Relaxed structures from a DFT study of interstitial Al at the Frank partial of vacancy type in Si (Fd-3m)

They can include metastable forms and reference structures, such as a clean host or a free molecule. Learned potentials proposed many of the starting structures, and made any amorphous part.

The defect in the dipole's cell (AlSi616, charge -1), relaxed in r2SCAN:
617
Lattice="21.269 -20.057 -2.2998 19.0102 20.057 1.6686 0 0 15.3992" pbc="T T T"
Si 29.466 -3.462 -0.614
Si 36.307 -2.794 -0.57
Si 31.861 -7.062 -0.548
Si 34.046 -6.069 -0.542
Si 34.074 -3.681 -0.537
Si 36.464 -0.405 -0.545
Si 23.01 -11.053 -0.356
Si 29.713 -10.602 -0.442
Si 25.232 -10.204 -0.391
Si 25.242 -7.864 -0.397
Si 20.738 -7.29 -0.355
Si 27.419 -6.923 -0.442
Si 20.731 -4.983 -0.358
Si 27.415 -4.601 -0.433
Si 22.931 -4.209 -0.374
Si 18.591 -1.135 -0.378
Si 18.447 -17.274 -0.294
Si 20.715 -16.524 -0.314
Si 20.738 -14.177 -0.317
Si 22.99 -13.397 -0.345
Si 16.207 -13.296 -0.272
Si 16.209 -10.939 -0.274
Si 18.488 -10.328 -0.314
Si 18.5 -8.012 -0.329
Si 14.016 -6.875 -0.281
Si 14.034 -4.543 -0.322
Si 16.339 -4.167 -0.342
Si 22.767 -1.927 -0.324
Si 24.876 -1.1 -0.271
Si 11.757 -9.703 -0.172
Si 24.854 1.167 -0.194
Si 11.727 -7.318 -0.146
Si 7.354 -6.044 -0.068
Si 27.132 1.425 -0.112
Si 7.389 -3.629 -0.026
Si 9.659 -2.883 -0.035
Si 2.825 -0.379 0.067
Si 0.58 0.393 0.056
Si 7.313 0.442 0.145
Si 9.546 -0.347 0.251
Si 31.116 0.584 1.241
Si 30.736 -3.925 1.324
Si 32.917 -2.84 1.35
Si 13.174 -1.366 1.278
Si 30.728 -6.342 1.386
Si 15.451 -1.137 1.428
Si 33.218 -0.406 1.43
Si 39.765 -0.378 1.373
Si 37.545 0.4 1.389
Si 30.682 3.025 1.43
Si 32.946 3.702 1.418
Si 32.951 6.111 1.439
Si 26.37 -13.26 1.55
Si 26.394 -10.886 1.532
Si 28.578 -9.891 1.494
Si 28.609 -7.507 1.479
Si 24.115 -7.146 1.538
Si 24.115 -4.817 1.546
Si 26.303 -3.882 1.507
Si 15.427 1.128 1.526
Si 28.543 7.395 1.518
Si 28.513 9.77 1.542
Si 21.867 -17.284 1.612
Si 24.123 -16.487 1.593
Si 17.33 -14.111 1.648
Si 24.142 -14.126 1.579
Si 19.603 -13.416 1.615
Si 19.624 -11.078 1.608
Si 21.875 -10.315 1.575
Si 21.891 -7.984 1.568
Si 15.106 -7.743 1.639
Si 17.396 -7.237 1.599
Si 17.417 -4.94 1.583
Si 19.635 -4.223 1.57
Si 12.962 -3.652 1.601
Si 19.613 -1.918 1.551
Si 26.109 -1.58 1.638
Si 21.757 -1.148 1.598
Si 21.715 1.153 1.647
Si 17.535 1.95 1.594
Si 23.947 4.188 1.645
Si 26.249 4.575 1.635
Si 26.261 6.91 1.614
Si 24.077 10.984 1.625
Si 24.091 13.346 1.64
Si 12.837 -10.635 1.734
Si 15.11 -10.086 1.659
Si 27.825 0.05 1.749
Si 23.863 1.914 1.725
Si 17.356 4.228 1.676
Si 12.771 4.42 1.742
Si 19.555 5.007 1.661
Si 19.544 7.313 1.677
Si 14.989 7.805 1.719
Si 21.783 8.041 1.653
Si 15.021 10.164 1.728
Si 21.796 10.36 1.658
Si 17.248 11.043 1.698
Si 17.278 13.395 1.706
Si 19.533 14.189 1.682
Si 19.565 16.539 1.697
Si 21.838 17.295 1.683
Si 8.407 -6.983 1.842
Si 10.654 -6.363 1.803
Si 10.659 -3.945 1.849
Si 12.799 6.796 1.759
Si 10.564 10.592 1.775
Si 3.976 -3.547 1.932
Si 6.245 -2.794 1.915
Si 10.69 3.145 1.94
Si 6.23 3.66 1.949
Si 6.239 6.053 1.92
Si 8.418 7.052 1.884
Si 6.197 -0.383 2.046
Si 3.961 0.41 2.006
Si 3.995 2.803 1.965
Si 10.56 0.681 2.231
Si 29.831 -0.636 2.848
Si 12.599 -0.118 3.145
Si 29.617 -3.124 3.224
Si 31.864 -7.068 3.31
Si 34.039 -6.05 3.291
Si 34.047 -3.65 3.271
Si 36.293 -2.789 3.275
Si 36.436 -0.398 3.316
Si 34.066 2.838 3.342
Si 36.325 3.583 3.312
Si 29.714 -10.605 3.413
Si 27.481 -6.787 3.412
Si 27.517 -4.402 3.414
Si 16.45 -1.9 3.37
Si 34.25 0.427 3.351
Si 14.215 1.583 3.444
Si 29.632 4.023 3.372
Si 29.621 6.431 3.413
Si 31.873 7.035 3.379
Si 20.721 -16.519 3.542
Si 20.745 -14.169 3.537
Si 23 -13.38 3.508
Si 23.028 -11.029 3.496
Si 18.478 -10.338 3.537
Si 25.257 -10.157 3.462
Si 18.493 -8.02 3.522
Si 25.29 -7.797 3.455
Si 20.731 -7.296 3.496
Si 20.725 -4.989 3.493
Si 14.032 -4.544 3.527
Si 16.338 -4.168 3.506
Si 22.924 -4.215 3.476
Si 22.775 -1.932 3.52
Si 18.591 -1.136 3.463
Si 18.549 1.164 3.515
Si 27.332 3.646 3.538
Si 25.172 7.777 3.542
Si 25.167 10.122 3.542
Si 27.437 10.691 3.481
Si 18.453 -17.272 3.566
Si 16.185 -13.316 3.579
Si 16.197 -10.954 3.577
Si 14.015 -6.877 3.569
Si 24.892 -1.121 3.559
Si 24.903 1.147 3.643
Si 20.692 1.935 3.562
Si 13.971 3.868 3.64
Si 20.651 4.242 3.578
Si 16.159 4.821 3.611
Si 22.867 4.963 3.568
Si 16.155 7.147 3.635
Si 22.884 7.262 3.572
Si 18.38 7.997 3.606
Si 18.399 10.329 3.617
Si 20.652 11.102 3.588
Si 20.679 13.441 3.601
Si 16.14 14.132 3.642
Si 22.955 14.147 3.574
Si 18.428 17.302 3.634
Si 11.756 -9.708 3.675
Si 11.725 -7.321 3.703
Si 27.203 1.323 3.688
Si 11.665 7.49 3.698
Si 11.701 9.878 3.696
Si 13.884 10.874 3.666
Si 13.916 13.246 3.672
Si 16.172 16.495 3.651
Si 7.351 -6.036 3.779
Si 7.387 -3.623 3.822
Si 9.658 -2.881 3.815
Si 9.558 6.321 3.809
Si 2.845 -0.378 3.934
Si 0.611 0.396 3.935
Si 7.364 2.876 3.878
Si 9.546 3.892 3.86
Si 7.309 0.442 3.999
Si 9.544 -0.345 4.103
Si 30.773 0.378 4.897
Si 13.174 -1.366 5.125
Si 30.722 -6.316 5.227
Si 30.738 -3.878 5.171
Si 32.922 -2.858 5.199
Si 33.002 -0.414 5.153
Si 39.749 -0.379 5.229
Si 37.521 0.399 5.245
Si 30.628 2.92 5.237
Si 28.576 -9.878 5.339
Si 28.614 -7.486 5.326
Si 15.452 -1.138 5.273
Si 32.895 3.666 5.265
Si 32.921 6.084 5.293
Si 24.119 -16.487 5.446
Si 24.141 -14.125 5.43
Si 26.369 -13.255 5.399
Si 26.396 -10.878 5.382
Si 21.873 -10.314 5.424
Si 21.894 -7.982 5.416
Si 17.39 -7.241 5.449
Si 24.12 -7.136 5.385
Si 17.412 -4.943 5.432
Si 24.122 -4.808 5.39
Si 19.63 -4.226 5.419
Si 26.312 -3.857 5.361
Si 12.962 -3.652 5.45
Si 19.605 -1.92 5.393
Si 21.748 -1.151 5.433
Si 15.426 1.127 5.368
Si 17.532 1.949 5.431
Si 28.547 7.374 5.354
Si 28.514 9.758 5.385
Si 21.861 -17.286 5.468
Si 17.313 -14.123 5.498
Si 19.591 -13.422 5.465
Si 19.619 -11.083 5.457
Si 15.103 -10.093 5.509
Si 15.101 -7.748 5.488
Si 26.07 -1.567 5.506
Si 21.718 1.15 5.484
Si 23.869 1.906 5.545
Si 17.355 4.227 5.522
Si 23.951 4.181 5.483
Si 26.258 4.556 5.459
Si 19.553 5.007 5.506
Si 26.264 6.896 5.452
Si 19.542 7.314 5.523
Si 21.779 8.044 5.498
Si 21.794 10.363 5.506
Si 24.074 10.988 5.471
Si 24.089 13.35 5.489
Si 19.537 14.188 5.536
Si 21.842 17.295 5.538
Si 12.829 -10.642 5.585
Si 12.772 4.419 5.592
Si 12.8 6.796 5.609
Si 14.991 7.802 5.572
Si 15.024 10.16 5.583
Si 10.567 10.588 5.631
Si 17.25 11.041 5.551
Si 17.282 13.393 5.561
Si 19.57 16.538 5.554
Si 8.405 -6.976 5.684
Si 10.653 -6.363 5.651
Si 10.659 -3.946 5.697
Si 27.697 0.137 5.75
Si 8.419 7.05 5.738
Si 3.977 -3.547 5.786
Si 6.247 -2.796 5.769
Si 3.995 2.802 5.82
Si 10.692 3.144 5.79
Si 6.23 3.66 5.802
Si 6.24 6.052 5.773
Si 6.2 -0.384 5.907
Si 3.965 0.41 5.873
Si 10.565 0.681 6.081
Si 29.714 -0.653 6.742
Si 12.606 -0.119 6.994
Si 34.035 -6.046 7.14
Si 34.041 -3.646 7.133
Si 29.589 -3.128 7.083
Si 36.278 -2.786 7.123
Si 36.316 -0.39 7.127
Si 34.075 0.404 7.128
Si 31.859 -7.056 7.15
Si 16.447 -1.9 7.217
Si 34.022 2.822 7.184
Si 36.295 3.568 7.159
Si 29.616 3.985 7.199
Si 31.859 7.026 7.23
Si 23.024 -11.032 7.344
Si 29.714 -10.598 7.256
Si 25.253 -10.158 7.31
Si 25.287 -7.798 7.303
Si 20.729 -7.3 7.344
Si 27.478 -6.791 7.262
Si 20.721 -4.993 7.34
Si 27.506 -4.41 7.267
Si 22.921 -4.217 7.322
Si 18.588 -1.136 7.308
Si 14.224 1.582 7.293
Si 29.612 6.409 7.251
Si 27.433 10.702 7.314
Si 18.418 -17.28 7.417
Si 20.699 -16.527 7.392
Si 20.733 -14.176 7.386
Si 22.991 -13.385 7.356
Si 16.172 -13.323 7.429
Si 16.191 -10.96 7.426
Si 18.473 -10.342 7.385
Si 18.49 -8.024 7.371
Si 14.013 -6.876 7.417
Si 14.031 -4.544 7.376
Si 16.335 -4.168 7.355
Si 22.731 -1.938 7.368
Si 24.834 -1.116 7.41
Si 18.537 1.164 7.354
Si 20.678 1.936 7.392
Si 27.31 3.673 7.396
Si 20.647 4.242 7.421
Si 22.863 4.962 7.404
Si 22.881 7.262 7.413
Si 25.167 7.779 7.376
Si 25.165 10.124 7.383
Si 20.653 11.101 7.44
Si 22.956 14.147 7.425
Si 11.752 -9.706 7.524
Si 24.821 1.15 7.508
Si 13.974 3.865 7.489
Si 16.162 4.816 7.461
Si 16.16 7.141 7.485
Si 11.668 7.487 7.549
Si 18.383 7.995 7.457
Si 11.705 9.874 7.547
Si 18.401 10.327 7.469
Si 13.882 10.884 7.512
Si 13.908 13.263 7.512
Si 20.681 13.44 7.454
Si 16.136 14.136 7.491
Si 16.159 16.499 7.498
Si 18.419 17.301 7.484
Si 11.725 -7.32 7.551
Si 7.354 -6.043 7.63
Si 27.099 1.372 7.629
Si 7.391 -3.629 7.674
Si 9.661 -2.883 7.665
Si 7.368 2.875 7.728
Si 9.55 3.89 7.71
Si 9.561 6.319 7.66
Si 2.824 -0.38 7.792
Si 0.576 0.393 7.798
Si 7.321 0.441 7.85
Si 9.553 -0.348 7.952
Si 30.675 0.361 8.766
Si 30.72 -3.896 9.023
Si 13.179 -1.366 8.976
Si 32.909 -0.423 9.016
Si 30.718 -6.328 9.073
Si 32.895 -2.868 9.059
Si 15.457 -1.137 9.126
Si 39.665 -0.377 9.076
Si 37.391 0.39 9.094
Si 30.59 2.925 9.096
Si 32.866 3.653 9.117
Si 32.906 6.076 9.145
Si 26.368 -13.257 9.246
Si 26.395 -10.881 9.229
Si 28.575 -9.884 9.186
Si 28.611 -7.495 9.174
Si 24.115 -7.14 9.234
Si 24.112 -4.813 9.239
Si 26.299 -3.861 9.212
Si 19.589 -1.921 9.245
Si 15.433 1.127 9.22
Si 28.528 7.413 9.17
Si 28.504 9.783 9.216
Si 21.861 -17.287 9.307
Si 24.119 -16.488 9.29
Si 17.3 -14.13 9.349
Si 24.14 -14.126 9.276
Si 19.582 -13.428 9.314
Si 19.614 -11.088 9.305
Si 21.869 -10.319 9.273
Si 21.889 -7.986 9.264
Si 15.101 -7.746 9.337
Si 17.39 -7.24 9.297
Si 17.411 -4.944 9.28
Si 19.627 -4.227 9.266
Si 12.963 -3.652 9.301
Si 26.017 -1.576 9.341
Si 21.726 -1.149 9.288
Si 21.66 1.151 9.331
Si 17.541 1.947 9.284
Si 23.929 4.196 9.332
Si 26.229 4.586 9.308
Si 26.249 6.921 9.295
Si 21.783 8.039 9.347
Si 24.077 10.986 9.319
Si 24.092 13.346 9.338
Si 12.83 -10.638 9.433
Si 15.103 -10.089 9.357
Si 23.793 1.924 9.395
Si 17.358 4.225 9.373
Si 12.776 4.414 9.441
Si 19.557 5.004 9.356
Si 19.546 7.311 9.374
Si 14.993 7.801 9.418
Si 15.025 10.16 9.426
Si 21.797 10.358 9.355
Si 17.25 11.042 9.4
Si 17.278 13.395 9.411
Si 19.534 14.188 9.387
Si 19.563 16.539 9.405
Si 21.836 17.294 9.389
Si 8.408 -6.985 9.539
Si 10.654 -6.363 9.502
Si 10.66 -3.946 9.548
Si 12.805 6.789 9.457
Si 10.566 10.595 9.474
Si 3.978 -3.552 9.633
Si 6.248 -2.799 9.617
Si 27.635 0.115 9.6
Si 10.695 3.14 9.639
Si 6.233 3.662 9.649
Si 6.242 6.055 9.62
Si 8.42 7.054 9.584
Si 3.974 0.409 9.712
Si 3.999 2.802 9.667
Si 6.206 -0.387 9.75
Si 10.569 0.678 9.932
Si 29.624 -0.691 10.598
Si 12.609 -0.119 10.845
Si 29.571 -3.152 10.932
Si 31.857 -7.085 10.99
Si 34.031 -6.074 10.98
Si 34.039 -3.685 10.973
Si 36.259 -2.791 10.979
Si 36.193 -0.392 11.016
Si 36.266 3.558 11.014
Si 29.576 4.114 11.008
Si 29.713 -10.614 11.1
Si 27.472 -6.804 11.11
Si 27.497 -4.428 11.114
Si 16.45 -1.899 11.073
Si 33.887 0.396 11.071
Si 14.228 1.582 11.144
Si 33.977 2.819 11.051
Si 29.582 6.489 11.066
Si 31.851 7.033 11.08
Si 20.709 -16.524 11.233
Si 20.738 -14.174 11.23
Si 22.994 -13.385 11.203
Si 23.023 -11.033 11.192
Si 18.475 -10.339 11.234
Si 25.252 -10.163 11.158
Si 18.49 -8.022 11.219
Si 25.282 -7.805 11.151
Si 20.726 -7.3 11.192
Si 20.715 -4.994 11.189
Si 14.033 -4.543 11.227
Si 16.339 -4.167 11.206
Si 22.913 -4.221 11.171
Si 22.711 -1.942 11.221
Si 18.591 -1.135 11.168
Si 18.537 1.164 11.217
Si 27.289 3.718 11.232
Si 25.168 7.787 11.232
Si 25.165 10.128 11.235
Si 27.437 10.689 11.173
Si 18.436 -17.278 11.252
Si 16.174 -13.313 11.279
Si 16.194 -10.952 11.275
Si 14.015 -6.875 11.268
Si 24.809 -1.114 11.255
Si 24.743 1.156 11.343
Si 20.676 1.937 11.265
Si 13.975 3.865 11.341
Si 20.647 4.243 11.277
Si 16.163 4.817 11.311
Si 22.862 4.966 11.266
Si 16.159 7.144 11.335
Si 22.882 7.264 11.269
Si 18.385 7.993 11.307
Si 18.402 10.326 11.317
Si 20.655 11.098 11.289
Si 20.681 13.437 11.302
Si 16.13 14.139 11.339
Si 22.957 14.142 11.274
Si 16.147 16.506 11.349
Si 18.405 17.302 11.333
Si 11.755 -9.705 11.375
Si 11.726 -7.319 11.402
Si 27 1.423 11.41
Si 11.669 7.483 11.392
Si 11.705 9.869 11.387
Si 13.883 10.876 11.355
Si 13.908 13.251 11.355
Si 7.355 -6.045 11.481
Si 7.391 -3.63 11.523
Si 9.661 -2.883 11.515
Si 9.562 6.316 11.504
Si 2.827 -0.381 11.618
Si 0.581 0.392 11.607
Si 7.369 2.874 11.575
Si 9.55 3.888 11.556
Si 7.32 0.44 11.697
Si 9.552 -0.348 11.802
Al 29.948 0.731 12.608
Si 13.178 -1.366 12.828
Si 30.722 -6.355 12.91
Si 30.722 -3.942 12.861
Si 32.936 -2.968 12.937
Si 39.712 -0.38 12.885
Si 37.466 0.393 12.883
Si 30.504 3.148 12.918
Si 28.577 -9.901 13.029
Si 28.607 -7.521 13.019
Si 15.456 -1.138 12.979
Si 32.839 3.673 12.974
Si 32.91 6.086 12.998
Si 24.12 -16.49 13.138
Si 24.139 -14.129 13.124
Si 26.368 -13.264 13.093
Si 26.392 -10.891 13.077
Si 21.872 -10.318 13.121
Si 21.888 -7.985 13.112
Si 17.396 -7.236 13.148
Si 24.112 -7.145 13.081
Si 17.416 -4.94 13.132
Si 24.109 -4.814 13.085
Si 19.633 -4.223 13.12
Si 26.299 -3.878 13.061
Si 19.601 -1.917 13.105
Si 33.025 -0.599 13.141
Si 15.431 1.127 13.076
Si 17.538 1.949 13.143
Si 28.54 7.388 13.053
Si 28.512 9.766 13.085
Si 21.862 -17.287 13.155
Si 17.32 -14.119 13.191
Si 19.595 -13.421 13.161
Si 19.62 -11.082 13.153
Si 15.11 -10.082 13.208
Si 15.106 -7.741 13.188
Si 12.964 -3.652 13.151
Si 26.015 -1.582 13.171
Si 21.742 -1.145 13.155
Si 21.681 1.156 13.2
Si 17.357 4.227 13.226
Si 23.938 4.195 13.19
Si 26.238 4.599 13.168
Si 19.556 5.005 13.211
Si 26.253 6.927 13.152
Si 19.546 7.312 13.226
Si 21.784 8.04 13.203
Si 21.797 10.359 13.208
Si 17.249 11.041 13.248
Si 24.078 10.983 13.174
Si 24.092 13.344 13.19
Si 19.533 14.186 13.232
Si 19.564 16.537 13.247
Si 21.837 17.292 13.233
Si 12.837 -10.628 13.285
Si 23.819 1.923 13.282
Si 12.774 4.418 13.291
Si 12.801 6.795 13.308
Si 14.991 7.804 13.269
Si 15.021 10.164 13.277
Si 10.565 10.575 13.316
Si 17.277 13.394 13.255
Si 8.408 -6.985 13.39
Si 10.655 -6.364 13.352
Si 10.66 -3.946 13.398
Si 27.591 0.167 13.381
Si 8.418 7.044 13.429
Si 3.977 -3.55 13.481
Si 6.247 -2.798 13.465
Si 3.995 2.8 13.512
Si 10.693 3.144 13.489
Si 6.23 3.658 13.496
Si 6.239 6.049 13.466
Si 6.199 -0.386 13.595
Si 3.963 0.408 13.553
Si 10.566 0.68 13.781
Si 31.111 -0.268 14.471
Si 12.604 -0.118 14.696
Si 29.036 -1.161 14.826
Si 36.298 3.571 14.849
Si 16.45 -1.899 14.925
Si 34.279 0.386 14.892
Si 34.033 2.811 14.867
Si 29.604 4.076 14.939
Si 31.867 7.046 14.934
Si 14.222 1.583 14.996
Si 29.61 6.461 14.978
Si 27.438 10.688 15.028
Si 18.541 1.165 15.073
Si 20.682 1.937 15.125
Si 27.303 3.725 15.094
Si 20.65 4.243 15.131
Si 22.867 4.963 15.121
Si 22.884 7.262 15.124
Si 25.172 7.778 15.093
Si 25.168 10.122 15.092
Si 20.653 11.1 15.139
Si 22.956 14.144 15.124
Si 13.973 3.867 15.191
Si 16.161 4.819 15.162
Si 16.157 7.145 15.185
Si 11.665 7.489 15.246
Si 18.383 7.995 15.157
Si 11.701 9.877 15.242
Si 18.4 10.328 15.167
Si 13.879 10.883 15.21
Si 13.904 13.26 15.211
Si 20.68 13.439 15.151
Si 16.132 14.135 15.185
Si 16.157 16.498 15.19
Si 18.414 17.3 15.175
Si 7.365 2.876 15.425
Si 9.547 3.892 15.407
Si 9.559 6.32 15.357
